Relaxed structures from a DFT study of these cases:
- Nb in place of one Ni atom 0.7 Å below the Si-terminated NiSi2(111) surface
- Nb in place of one Ni atom 3.8 Å below the Si-terminated NiSi2(111) surface

They can include metastable forms, forms that only their symmetry keeps from distorting, and reference structures, such as a clean host or a free molecule. Many lattices were held, and may come from another functional. Learned potentials proposed many of the starting structures, and made any amorphous part.

A slab (1 Nb, 15 Ni and 32 Si atoms), relaxed in rev-vdW-DF2 with the first 16 atoms held:
48
Lattice="7.6835 0 0 -3.8417 6.6541 0 0 0 24.5" pbc="T T F"
Si 0 2.218 5.5
Si 3.842 2.218 5.5
Si -1.921 5.545 5.5
Si 1.921 5.545 5.5
Ni 1.921 1.109 6.284
Ni 5.763 1.109 6.284
Ni 0 4.436 6.284
Ni 3.842 4.436 6.284
Si 0 0 7.068
Si 3.842 0 7.068
Si -1.921 3.327 7.068
Si 1.921 3.327 7.068
Si 1.921 1.109 8.637
Si 5.763 1.109 8.637
Si 0 4.436 8.637
Si 3.842 4.436 8.637
Ni 0 0 9.401
Ni 3.831 -0.001 9.427
Ni -1.915 3.318 9.427
Ni 1.926 3.337 9.427
Si 0.015 2.212 10.23
Si 3.842 2.218 10.239
Si -1.934 5.535 10.23
Si 1.919 5.562 10.23
Si 0 0 11.759
Si -1.892 3.311 11.797
Si 1.921 3.359 11.797
Si -0.028 6.638 11.797
Ni 0.051 2.205 12.564
Ni 3.842 2.218 12.574
Ni -1.958 5.508 12.564
Ni 1.907 5.596 12.564
Si 1.965 1.044 13.364
Si 5.798 1.179 13.364
Si 3.764 4.431 13.364
Si 0 4.436 13.471
Si 0.283 2.137 14.926
Si -2.132 5.343 14.926
Si 1.852 5.831 14.926
Si 3.842 2.219 14.958
Ni 2.128 0.798 15.694
Ni 5.93 1.444 15.694
Ni 3.469 4.414 15.694
Nb 0.001 4.436 16.067
Si 0.001 0 16.428
Si 4.189 0.252 16.631
Si 1.966 2.902 16.631
Si 5.372 3.502 16.631

A slab (1 Nb, 15 Ni and 32 Si atoms), relaxed in rev-vdW-DF2 with the first 16 atoms held:
48
Lattice="7.6835 0 0 -3.8417 6.6541 0 0 0 24.5" pbc="T T F"
Si 0 2.218 5.5
Si 3.842 2.218 5.5
Si -1.921 5.545 5.5
Si 1.921 5.545 5.5
Ni 1.921 1.109 6.284
Ni 5.763 1.109 6.284
Ni 0 4.436 6.284
Ni 3.842 4.436 6.284
Si 0 0 7.068
Si 3.842 0 7.068
Si -1.921 3.327 7.068
Si 1.921 3.327 7.068
Si 1.921 1.109 8.637
Si 5.763 1.109 8.637
Si 0 4.436 8.637
Si 3.842 4.436 8.637
Ni -0.017 0.029 9.379
Ni 3.874 0.004 9.415
Ni 5.744 3.297 9.417
Ni 1.923 3.327 9.451
Si -1.934 5.55 10.25
Si 3.804 2.177 10.292
Si -0.021 2.258 10.253
Si 1.994 5.54 10.253
Si 0.088 0.202 11.723
Si 0.196 6.515 11.747
Si 5.5 3.228 11.815
Si 1.937 3.293 11.829
Ni -0.141 2.398 12.625
Ni 2.254 5.548 12.617
Ni 3.609 1.927 12.724
Nb -1.887 5.532 12.84
Si 0.343 4.518 13.343
Si 5.718 1.102 13.395
Si 3.805 4.186 13.64
Si 1.582 1.244 13.698
Si -0.299 2.365 15.068
Si 1.761 5.675 15.062
Si 3.505 2.306 15.183
Si -2.354 5.777 15.348
Ni -0.334 4.657 15.526
Ni 5.476 1.222 15.714
Ni 1.557 1.338 16.037
Ni 3.5 4.525 15.994
Si 3.572 0.142 16.529
Si 5.508 3.43 16.513
Si 1.496 3.561 16.594
Si 7.33 0.139 16.744

A slab (1 Nb, 15 Ni and 32 Si atoms), relaxed in rev-vdW-DF2 with the first 16 atoms held:
48
Lattice="7.6835 0 0 -3.8417 6.6541 0 0 0 24.5" pbc="T T F"
Si 0 2.218 5.5
Si 3.842 2.218 5.5
Si -1.921 5.545 5.5
Si 1.921 5.545 5.5
Ni 1.921 1.109 6.284
Ni 5.763 1.109 6.284
Ni 0 4.436 6.284
Ni 3.842 4.436 6.284
Si 0 0 7.068
Si 3.842 0 7.068
Si -1.921 3.327 7.068
Si 1.921 3.327 7.068
Si 1.921 1.109 8.637
Si 5.763 1.109 8.637
Si 0 4.436 8.637
Si 3.842 4.436 8.637
Ni 1.921 3.327 9.364
Ni -1.92 3.362 9.446
Ni -3.812 6.637 9.448
Ni -0.03 6.636 9.447
Si -0.01 2.212 10.163
Si 3.852 2.212 10.161
Si 1.921 5.555 10.165
Si -1.921 5.545 10.443
Si 1.921 3.326 11.643
Si -1.92 3.418 11.863
Si -3.764 6.608 11.865
Si -0.078 6.608 11.864
Ni 0.021 2.231 12.443
Ni 3.823 2.229 12.439
Ni 1.92 5.518 12.445
Si 5.764 1.107 13.163
Si 1.923 1.301 13.281
Si 0.162 4.34 13.285
Si 3.679 4.338 13.283
Nb -1.922 5.548 13.636
Si 0.054 2.25 14.848
Si 3.805 2.24 14.841
Si 1.921 5.467 14.853
Ni 5.775 1.091 15.439
Ni 1.932 1.139 15.581
Ni 0.01 4.421 15.591
Ni 3.831 4.408 15.586
Si 3.867 0.009 16.029
Si -3.839 6.65 15.988
Si 5.765 3.276 16.06
Si 1.922 3.325 16.425
Si -1.915 5.535 16.973
